Relaxed surfaces of CuAu6In3 (R-3)

Miller indices refer to the conventional cell with roughly a = 12.1 Å, c = 9.2 Å. A slab's termination, or an adsorbate's site, needn't be the most stable one. Unless it was free, the lattice is the bulk crystal's, which may come from another functional.

A (01-12) slab (24 Au, 4 Cu and 12 In atoms), relaxed in RPBE with the first 17 atoms held:
40
Lattice="7.7062 0 0 0 12.1838 0 0 0 22.8651" pbc="T T F"
In 6.96 11.491 9.812
In 2.542 7.756 9.921
Au 6.345 4.299 10.014
Au 1.979 0.792 10.273
In 1.447 3.735 10.411
In 4.329 2.357 10.989
Au 3.797 5.3 11.128
Au 7.137 1.793 11.386
In 3.234 10.519 11.479
In 6.522 6.784 11.588
Au 6.035 9.694 11.879
Au 1.118 8.578 12.326
Au 0.65 11.487 12.562
Au 3.985 7.786 12.823
Cu 5.778 0 12.855
Au 7.572 4.398 12.886
Cu 1.925 6.092 12.855
In 5.39 4.339 7.215
In 1.065 0.722 7.333
Au 0.526 3.606 7.661
Au 3.317 2.449 7.956
Au 6.112 1.595 8.226
Au 2.784 5.353 8.282
Cu 0.247 6.081 8.746
Au 5.274 6.806 8.806
Au 1.901 10.463 8.751
Cu 4.088 12.178 8.766
Au 4.704 9.604 9.088
Au 7.472 8.604 9.293
Au 2.788 3.619 13.408
Au 3.296 0.738 13.645
Au 5.521 2.488 13.825
In 0.64 1.798 14.178
In 5.07 5.191 14.412
Au 4.482 10.416 14.372
Au 0.009 6.827 14.546
In 7.133 9.727 14.936
Au 1.849 10.971 15.167
In 2.373 8.156 15.439
Au 5.16 7.759 15.455

A (01-12) slab (24 Au, 4 Cu and 12 In atoms), relaxed in RPBE with the first 21 atoms held:
40
Lattice="7.7062 0 0 0 12.1838 0 0 0 22.8651" pbc="T T F"
In 5.39 4.339 5.965
In 1.065 0.722 6.083
Au 0.526 3.606 6.411
Au 3.317 2.449 6.706
Au 6.112 1.595 6.976
Au 2.784 5.353 7.032
Cu 0.247 6.081 7.496
Au 1.901 10.463 7.501
Cu 4.088 12.178 7.516
Au 5.274 6.806 7.556
Au 4.704 9.604 7.838
Au 7.472 8.604 8.043
In 6.96 11.491 8.562
In 2.542 7.756 8.671
Au 6.345 4.299 8.764
Au 1.979 0.792 9.023
In 1.447 3.735 9.161
In 4.329 2.357 9.739
Au 3.797 5.3 9.878
Au 7.137 1.793 10.136
In 3.234 10.519 10.229
In 6.611 6.842 10.292
Au 6.036 9.743 10.896
Au 1.079 8.692 11.051
Au 0.563 11.514 11.143
Au 3.964 7.808 11.208
Cu 1.903 6.186 11.648
Cu 5.645 0.115 11.65
Au 7.65 4.464 11.885
Au 2.771 3.714 12.178
Au 5.554 2.634 12.561
Au 3.336 0.977 12.752
In 0.609 1.792 12.91
In 5.03 5.32 13.076
Au 4.332 10.601 13.239
Au 7.603 7.028 13.269
In 2.255 8.443 13.896
Au 1.598 11.263 13.851
Au 4.981 7.911 13.966
In 6.955 9.903 14.069

A (01-12) slab (24 Au, 4 Cu and 12 In atoms), relaxed in RPBE with the first 21 atoms held:
40
Lattice="7.7062 0 0 0 12.1838 0 0 0 22.8651" pbc="T T F"
Au 5.16 7.759 6.16
In 2.373 8.156 6.176
Au 1.849 10.971 6.448
In 7.133 9.727 6.679
Au 0.009 6.827 7.069
In 5.07 5.191 7.203
Au 4.482 10.416 7.244
In 0.64 1.798 7.437
Au 5.521 2.488 7.79
Au 3.296 0.738 7.97
Au 2.788 3.619 8.207
Au 7.572 4.398 8.729
Cu 5.778 0 8.76
Cu 1.925 6.092 8.76
Au 3.985 7.786 8.792
Au 0.65 11.487 9.053
Au 1.118 8.578 9.289
Au 6.035 9.694 9.736
In 6.522 6.784 10.027
In 3.234 10.519 10.136
Au 7.137 1.793 10.229
Au 3.807 5.371 10.438
In 4.377 2.29 10.632
Au 2.019 0.894 11.054
In 1.481 3.786 11.094
Au 6.299 4.283 11.432
In 6.722 11.425 11.972
In 2.283 7.754 12.17
Au 7.265 8.585 12.362
Au 4.505 9.575 12.578
Cu 3.919 0.011 12.825
Au 5.108 6.781 12.807
Au 1.716 10.547 12.767
Cu 0.086 6.044 12.892
Au 5.998 1.579 13.395
Au 2.682 5.267 13.378
Au 3.27 2.461 13.752
Au 0.442 3.576 13.87
In 1.019 0.783 14.054
In 5.376 4.337 14.269

A (01-12) slab with O added as an adsorbate (24 Au, 4 Cu, 12 In and 1 O atoms), relaxed in RPBE with the first 21 atoms held:
41
Lattice="7.7062 0 0 0 12.1838 0 0 0 22.8651" pbc="T T F"
In 5.39 4.339 5.965
In 1.065 0.722 6.083
Au 0.526 3.606 6.411
Au 3.317 2.449 6.706
Au 6.112 1.595 6.976
Au 2.784 5.353 7.032
Cu 0.247 6.081 7.496
Au 1.901 10.463 7.501
Cu 4.088 12.178 7.516
Au 5.274 6.806 7.556
Au 4.704 9.604 7.838
Au 7.472 8.604 8.043
In 6.96 11.491 8.562
In 2.542 7.756 8.671
Au 6.345 4.299 8.764
Au 1.979 0.792 9.023
In 1.447 3.735 9.161
In 4.329 2.357 9.739
Au 3.797 5.3 9.878
Au 7.137 1.793 10.136
In 3.234 10.519 10.229
In 6.598 6.833 10.271
Au 6.068 9.722 10.785
Au 3.964 7.833 11.191
Au 1.107 8.666 11.162
Au 0.593 11.506 11.198
Cu 5.784 0.054 11.726
Cu 1.925 6.189 11.734
Au 7.649 4.423 11.784
Au 3.262 0.813 11.976
Au 2.75 3.708 12.199
Au 5.47 2.583 12.541
In 0.603 1.887 12.96
In 5.014 5.309 12.987
Au 4.331 10.568 13.229
Au 7.513 6.925 13.253
In 6.938 9.726 13.699
Au 1.775 11.723 13.872
Au 4.876 7.843 14.064
In 2.178 8.261 14.176
O 0.984 9.927 14.883

A (01-12) slab with O added as an adsorbate (24 Au, 4 Cu, 12 In and 1 O atoms), relaxed in RPBE with the first 21 atoms held:
41
Lattice="7.7062 0 0 0 12.1838 0 0 0 22.8651" pbc="T T F"
Au 5.16 7.759 6.16
In 2.373 8.156 6.176
Au 1.849 10.971 6.448
In 7.133 9.727 6.679
Au 0.009 6.827 7.069
In 5.07 5.191 7.203
Au 4.482 10.416 7.244
In 0.64 1.798 7.437
Au 5.521 2.488 7.79
Au 3.296 0.738 7.97
Au 2.788 3.619 8.207
Au 7.572 4.398 8.729
Cu 5.778 0 8.76
Cu 1.925 6.092 8.76
Au 3.985 7.786 8.792
Au 0.65 11.487 9.053
Au 1.118 8.578 9.289
Au 6.035 9.694 9.736
In 6.522 6.784 10.027
In 3.234 10.519 10.136
Au 7.137 1.793 10.229
Au 3.816 5.317 10.376
In 4.399 2.388 10.592
Au 2.066 0.955 10.926
In 1.436 3.817 11.23
Au 6.355 4.336 11.525
In 2.151 7.654 12.015
In 6.637 11.366 11.962
Au 7.198 8.528 12.408
Au 4.409 9.516 12.572
Au 5.021 6.766 12.656
Cu 3.825 12.115 12.735
Au 1.642 10.47 12.763
Au 5.93 1.639 13.152
Au 2.694 5.311 13.403
Cu 7.665 6.103 13.401
Au 3.27 2.363 13.738
In 0.937 0.765 13.83
Au 0.784 3.449 14.319
In 5.216 4.3 14.297
O 7.076 5.014 14.923

A (01-12) slab (24 Au, 4 Cu and 12 In atoms), relaxed in RPBE with the first 21 atoms held:
40
Lattice="7.7062 0 0 0 12.1838 0 0 0 22.8651" pbc="T T F"
In 5.39 4.339 5.965
In 1.065 0.722 6.083
Au 0.526 3.606 6.411
Au 3.317 2.449 6.706
Au 6.112 1.595 6.976
Au 2.784 5.353 7.032
Cu 0.247 6.081 7.496
Au 1.901 10.463 7.501
Cu 4.088 12.178 7.516
Au 5.274 6.806 7.556
Au 4.704 9.604 7.838
Au 7.472 8.604 8.043
In 6.96 11.491 8.562
In 2.542 7.756 8.671
Au 6.345 4.299 8.764
Au 1.979 0.792 9.023
In 1.447 3.735 9.161
In 4.329 2.357 9.739
Au 3.797 5.3 9.878
Au 7.137 1.793 10.136
In 3.234 10.519 10.229
In 6.563 6.822 10.288
Au 6.045 9.721 10.938
Au 1.048 8.663 11.017
Au 0.584 11.512 11.131
Au 3.915 7.812 11.22
Cu 1.843 6.148 11.629
Cu 5.73 0.087 11.696
Au 7.548 4.455 11.97
Au 3.179 0.798 12.129
Au 2.642 3.665 12.162
Au 5.394 2.591 12.529
In 0.52 1.787 12.996
In 4.911 5.311 13.022
Au 4.3 10.614 13.244
Au 7.578 7.067 13.271
In 2.226 8.498 13.862
Au 1.564 11.312 13.865
Au 4.941 7.884 13.987
In 6.916 9.917 14.113

A (01-12) slab with OH added as an adsorbate (24 Au, 4 Cu, 1 H, 12 In and 1 O atoms), relaxed in RPBE with the first 21 atoms held:
42
Lattice="7.7062 0 0 0 12.1838 0 0 0 22.8651" pbc="T T F"
In 5.39 4.339 5.965
In 1.065 0.722 6.083
Au 0.526 3.606 6.411
Au 3.317 2.449 6.706
Au 6.112 1.595 6.976
Au 2.784 5.353 7.032
Cu 0.247 6.081 7.496
Au 1.901 10.463 7.501
Cu 4.088 12.178 7.516
Au 5.274 6.806 7.556
Au 4.704 9.604 7.838
Au 7.472 8.604 8.043
In 6.96 11.491 8.562
In 2.542 7.756 8.671
Au 6.345 4.299 8.764
Au 1.979 0.792 9.023
In 1.447 3.735 9.161
In 4.329 2.357 9.739
Au 3.797 5.3 9.878
Au 7.137 1.793 10.136
In 3.234 10.519 10.229
In 6.575 6.835 10.299
Au 6.099 9.754 10.82
Au 1.073 8.693 11.018
Au 3.948 7.839 11.214
Au 0.629 11.597 11.343
Cu 1.904 6.174 11.642
Cu 5.727 0.076 11.664
Au 7.575 4.471 11.829
Au 3.16 0.758 12.129
Au 2.681 3.663 12.167
Au 5.4 2.558 12.507
In 0.563 1.919 12.946
In 4.983 5.264 13.029
Au 4.338 10.56 13.185
Au 7.634 6.988 13.275
In 6.992 9.865 13.825
In 2.289 8.389 13.901
Au 5.007 7.835 13.983
Au 1.724 11.11 14.081
O 0.602 1.068 14.897
H 1.254 1.523 15.459

A (01-12) slab with OH added as an adsorbate (24 Au, 4 Cu, 1 H, 12 In and 1 O atoms), relaxed in RPBE with the first 21 atoms held:
42
Lattice="7.7062 0 0 0 12.1838 0 0 0 22.8651" pbc="T T F"
Au 5.16 7.759 6.16
In 2.373 8.156 6.176
Au 1.849 10.971 6.448
In 7.133 9.727 6.679
Au 0.009 6.827 7.069
In 5.07 5.191 7.203
Au 4.482 10.416 7.244
In 0.64 1.798 7.437
Au 5.521 2.488 7.79
Au 3.296 0.738 7.97
Au 2.788 3.619 8.207
Au 7.572 4.398 8.729
Cu 5.778 0 8.76
Cu 1.925 6.092 8.76
Au 3.985 7.786 8.792
Au 0.65 11.487 9.053
Au 1.118 8.578 9.289
Au 6.035 9.694 9.736
In 6.522 6.784 10.027
In 3.234 10.519 10.136
Au 7.137 1.793 10.229
Au 3.915 5.342 10.338
In 4.393 2.281 10.596
In 1.513 3.81 10.986
Au 2.024 0.897 11.063
Au 6.288 4.266 11.594
In 6.761 11.43 11.983
In 2.352 7.751 12.179
Au 7.323 8.585 12.306
Au 4.56 9.52 12.541
Cu 3.997 12.146 12.738
Cu 0.211 6.046 12.765
Au 5.186 6.719 12.79
Au 1.758 10.556 12.774
Au 6.033 1.637 13.323
Au 2.77 5.218 13.299
Au 3.277 2.403 13.581
Au 0.497 3.528 13.699
In 1.013 0.758 14.132
In 5.283 4.249 14.456
O 5.817 4.655 16.388
H 5.181 5.258 16.808

A (01-12) slab (24 Au, 4 Cu and 12 In atoms), relaxed in RPBE with the first 21 atoms held:
40
Lattice="7.7062 0 0 0 12.1838 0 0 0 22.8651" pbc="T T F"
Au 5.16 7.759 6.16
In 2.373 8.156 6.176
Au 1.849 10.971 6.448
In 7.133 9.727 6.679
Au 0.009 6.827 7.069
In 5.07 5.191 7.203
Au 4.482 10.416 7.244
In 0.64 1.798 7.437
Au 5.521 2.488 7.79
Au 3.296 0.738 7.97
Au 2.788 3.619 8.207
Au 7.572 4.398 8.729
Cu 5.778 0 8.76
Cu 1.925 6.092 8.76
Au 3.985 7.786 8.792
Au 0.65 11.487 9.053
Au 1.118 8.578 9.289
Au 6.035 9.694 9.736
In 6.522 6.784 10.027
In 3.234 10.519 10.136
Au 7.137 1.793 10.229
Au 3.831 5.373 10.423
In 4.38 2.267 10.624
Au 2.019 0.868 11.058
In 1.495 3.775 11.065
Au 6.303 4.272 11.441
In 2.315 7.705 12.042
In 6.763 11.397 11.961
Au 7.3 8.566 12.347
Au 4.526 9.523 12.554
Cu 0.137 6.024 12.835
Au 5.144 6.737 12.791
Au 1.756 10.514 12.776
Cu 3.978 12.157 12.767
Au 6.039 1.578 13.347
Au 2.706 5.243 13.366
Au 3.291 2.414 13.657
Au 0.464 3.543 13.838
In 1.034 0.746 14.091
In 5.378 4.297 14.306

A (01-12) slab with H added as an adsorbate (24 Au, 4 Cu, 1 H and 12 In atoms), relaxed in RPBE with the first 21 atoms held:
41
Lattice="7.7062 0 0 0 12.1838 0 0 0 22.8651" pbc="T T F"
In 5.39 4.339 5.965
In 1.065 0.722 6.083
Au 0.526 3.606 6.411
Au 3.317 2.449 6.706
Au 6.112 1.595 6.976
Au 2.784 5.353 7.032
Cu 0.247 6.081 7.496
Au 1.901 10.463 7.501
Cu 4.088 12.178 7.516
Au 5.274 6.806 7.556
Au 4.704 9.604 7.838
Au 7.472 8.604 8.043
In 6.96 11.491 8.562
In 2.542 7.756 8.671
Au 6.345 4.299 8.764
Au 1.979 0.792 9.023
In 1.447 3.735 9.161
In 4.329 2.357 9.739
Au 3.797 5.3 9.878
Au 7.137 1.793 10.136
In 3.234 10.519 10.229
In 6.62 6.8 10.297
Au 6.083 9.728 10.706
Au 1.105 8.685 11.064
Au 3.981 7.8 11.216
Au 0.644 11.564 11.344
Cu 5.702 0.06 11.616
Cu 1.897 6.155 11.659
Au 7.577 4.468 11.966
Au 3.178 0.801 12.129
Au 2.677 3.674 12.201
Au 5.407 2.578 12.51
In 0.531 1.86 13.026
In 4.947 5.323 12.976
Au 4.253 10.55 13.128
Au 7.656 7.046 13.31
In 6.962 9.947 13.633
In 2.299 8.474 13.929
Au 5.026 7.88 14.011
Au 1.561 11.477 14.054
H 1.66 11.328 15.658

A (01-12) slab with H added as an adsorbate (24 Au, 4 Cu, 1 H and 12 In atoms), relaxed in RPBE with the first 21 atoms held:
41
Lattice="7.7062 0 0 0 12.1838 0 0 0 22.8651" pbc="T T F"
Au 5.16 7.759 6.16
In 2.373 8.156 6.176
Au 1.849 10.971 6.448
In 7.133 9.727 6.679
Au 0.009 6.827 7.069
In 5.07 5.191 7.203
Au 4.482 10.416 7.244
In 0.64 1.798 7.437
Au 5.521 2.488 7.79
Au 3.296 0.738 7.97
Au 2.788 3.619 8.207
Au 7.572 4.398 8.729
Cu 5.778 0 8.76
Cu 1.925 6.092 8.76
Au 3.985 7.786 8.792
Au 0.65 11.487 9.053
Au 1.118 8.578 9.289
Au 6.035 9.694 9.736
In 6.522 6.784 10.027
In 3.234 10.519 10.136
Au 7.137 1.793 10.229
Au 3.785 5.387 10.489
In 4.394 2.35 10.577
Au 2.041 0.88 11.01
In 1.49 3.784 11.146
Au 6.372 4.325 11.439
In 6.769 11.387 11.948
In 2.278 7.707 12.052
Au 7.264 8.532 12.348
Au 4.508 9.519 12.562
Cu 3.984 12.134 12.726
Au 5.108 6.728 12.824
Au 1.745 10.521 12.782
Cu 0.054 6.06 13.124
Au 6.026 1.562 13.311
Au 3.229 2.424 13.426
Au 2.718 5.352 13.574
Au 0.337 3.522 14.011
In 1.028 0.756 14.065
In 5.283 4.236 14.253
H 1.059 5.281 14.362
